Relaxed crystal structures

SnO (Pca21), relaxed in r2SCAN:
{"group": "Pca2_1", "cell": {"a": 5.452, "b": 5.797, "c": 5.145}, "sites": [["Sn", "4a", 0.9718, 0.2205, 0.25], ["O", "4a", 0.13, 0.9084, 0.383]]}

Sn5O6 (P21/c), relaxed in r2SCAN:
{"group": "P2_1/c", "cell": {"a": 13.773, "b": 5.194, "c": 5.478, "beta": 95.4}, "sites": [["Sn", "2a", 0, 0, 0], ["Sn", "4e", 0.1899, -0.006, 0.6947], ["Sn", "4e", 0.415, -0.0116, 0.2302], ["O", "4e", 0.0548, 0.3146, 0.2107], ["O", "4e", 0.1368, 0.6642, 0.511], ["O", "4e", 0.4914, 0.2502, -0.0016]]}

Sn3O4 (P21/c), relaxed in r2SCAN:
{"group": "P2_1/c", "cell": {"a": 16.57, "b": 5.111, "c": 5.521, "beta": 100.34}, "sites": [["Sn", "4e", 0.0794, 0.0036, 0.3775], ["Sn", "4e", 0.2408, 0.9937, 0.1214], ["Sn", "4e", 0.4283, 0.9852, 0.7119], ["O", "4e", 0.034, 0.6828, 0.1575], ["O", "4e", 0.1275, 0.3123, 0.6052], ["O", "4e", 0.1945, 0.6669, 0.9199], ["O", "4e", 0.4908, 0.2502, 0.4961]]}

Sn5O6 (P21/c), relaxed in r2SCAN:
{"group": "P2_1/c", "cell": {"a": 13.985, "b": 4.907, "c": 5.784, "beta": 91.11}, "sites": [["Sn", "2a", 0, 0, 0], ["Sn", "4e", 0.1884, 0.0009, 0.3392], ["Sn", "4e", 0.4043, 0.503, 0.3252], ["O", "4e", 0.0557, 0.6974, 0.789], ["O", "4e", 0.1338, 0.1786, 0.0307], ["O", "4e", 0.4594, 0.6836, 0.6295]]}

Sn5O6 (P21), relaxed in r2SCAN:
{"group": "P2_1", "cell": {"a": 14.53, "b": 5.01, "c": 5.655, "beta": 94.81}, "sites": [["Sn", "2a", 0.0001, 0.0022, 0.7499], ["Sn", "2a", 0.1813, 0, 0.4507], ["Sn", "2a", 0.1813, 0.5049, 0.9516], ["Sn", "2a", 0.4112, -0.0202, 0.0179], ["Sn", "2a", 0.4123, 0.485, 0.4447], ["O", "2a", 0.0533, 0.3101, 0.9687], ["O", "2a", 0.0533, 0.1945, 0.4686], ["O", "2a", 0.1291, 0.6743, 0.2554], ["O", "2a", 0.1296, 0.8307, 0.7552], ["O", "2a", 0.4659, 0.6051, 0.1212], ["O", "2a", 0.4631, 0.1057, 0.3648]]}

Sn7O8 (P21/c), relaxed in r2SCAN:
{"group": "P2_1/c", "cell": {"a": 18.784, "b": 5.271, "c": 5.429, "beta": 94.35}, "sites": [["Sn", "2a", 0, 0, 0], ["Sn", "4e", 0.1382, 0.9923, 0.681], ["Sn", "4e", 0.3053, 0.994, 0.1991], ["Sn", "4e", 0.4292, 0.005, 0.7314], ["O", "4e", 0.0396, 0.3171, 0.2047], ["O", "4e", 0.1002, 0.6605, 0.5059], ["O", "4e", 0.3642, 0.2501, 0.9644], ["O", "4e", 0.3704, 0.7499, 0.9659]]}

Sn5O6 (C2/c), relaxed in r2SCAN:
{"group": "C2/c", "cell": {"a": 28.905, "b": 5.211, "c": 5.471, "beta": 106.55}, "sites": [["Sn", "4c", 0.25, 0.25, 0], ["Sn", "8f", 0.3438, 0.2433, 0.7898], ["Sn", "8f", 0.4579, 0.2489, 0.4368], ["O", "8f", 0.277, 0.5657, 0.2372], ["O", "8f", 0.3178, 0.9124, 0.5816], ["O", "4e", 0, 0.0001, 0.25], ["O", "4e", 0, 0.4998, 0.25]]}

Sn5O6 (P-1), relaxed in r2SCAN:
{"group": "P-1", "cell": {"a": 14.716, "b": 10.401, "c": 5.48, "alpha": 90, "beta": 106.28, "gamma": 79.82}, "sites": [["Sn", "1d", 0.5, 0, 0], ["Sn", "1e", 0.5, 0.5, 0], ["Sn", "2i", 0.4997, 0.2504, 0.5], ["Sn", "2i", 0.6869, 0.9504, 0.7878], ["Sn", "2i", 0.6876, 0.4495, 0.7927], ["Sn", "2i", 0.6872, 0.7063, 0.288], ["Sn", "2i", 0.6874, 0.2064, 0.2925], ["Sn", "2i", 0.9162, 0.8959, 0.4155], ["Sn", "2i", 0.9159, 0.3961, 0.4584], ["Sn", "2i", 0.9159, 0.146, 0.9584], ["Sn", "2i", 0.9162, 0.6461, 0.9156], ["O", "2i", 0.5539, 0.1443, 0.2381], ["O", "2i", 0.554, 0.6441, 0.2373], ["O", "2i", 0.5544, 0.5786, 0.7381], ["O", "2i", 0.5536, 0.079, 0.7372], ["O", "2i", 0.635, 0.2979, 0.5825], ["O", "2i", 0.6355, 0.7972, 0.5802], ["O", "2i", 0.6352, 0.3845, 0.0827], ["O", "2i", 0.6353, 0.8851, 0.0799], ["O", "2i", -0.0002, 0.25, 0.29], ["O", "2i", -0.0003, 0.2502, 0.79], ["O", "2i", 0.0084, 0.9979, 0.2564], ["O", "2i", 0.9916, 0.5021, 0.2436]]}

Sn5O6 (Cc), relaxed in r2SCAN:
{"group": "Cc", "cell": {"a": 29.53, "b": 4.932, "c": 5.777, "beta": 101.61}, "sites": [["Sn", "4a", 0.25, 0.2496, 0], ["Sn", "4a", 0.3409, 0.2486, 0.762], ["Sn", "4a", 0.159, 0.2532, 0.2368], ["Sn", "4a", 0.4459, 0.2562, 0.389], ["Sn", "4a", 0.5385, 0.2428, 0.1451], ["O", "4a", 0.2769, 0.5529, 0.241], ["O", "4a", 0.2229, 0.9466, 0.7592], ["O", "4a", 0.3145, 0.9286, 0.5415], ["O", "4a", 0.1856, 0.5736, 0.4565], ["O", "4a", 0.4733, 0.4339, 0.1154], ["O", "4a", 0.5112, 0.0682, 0.4198]]}
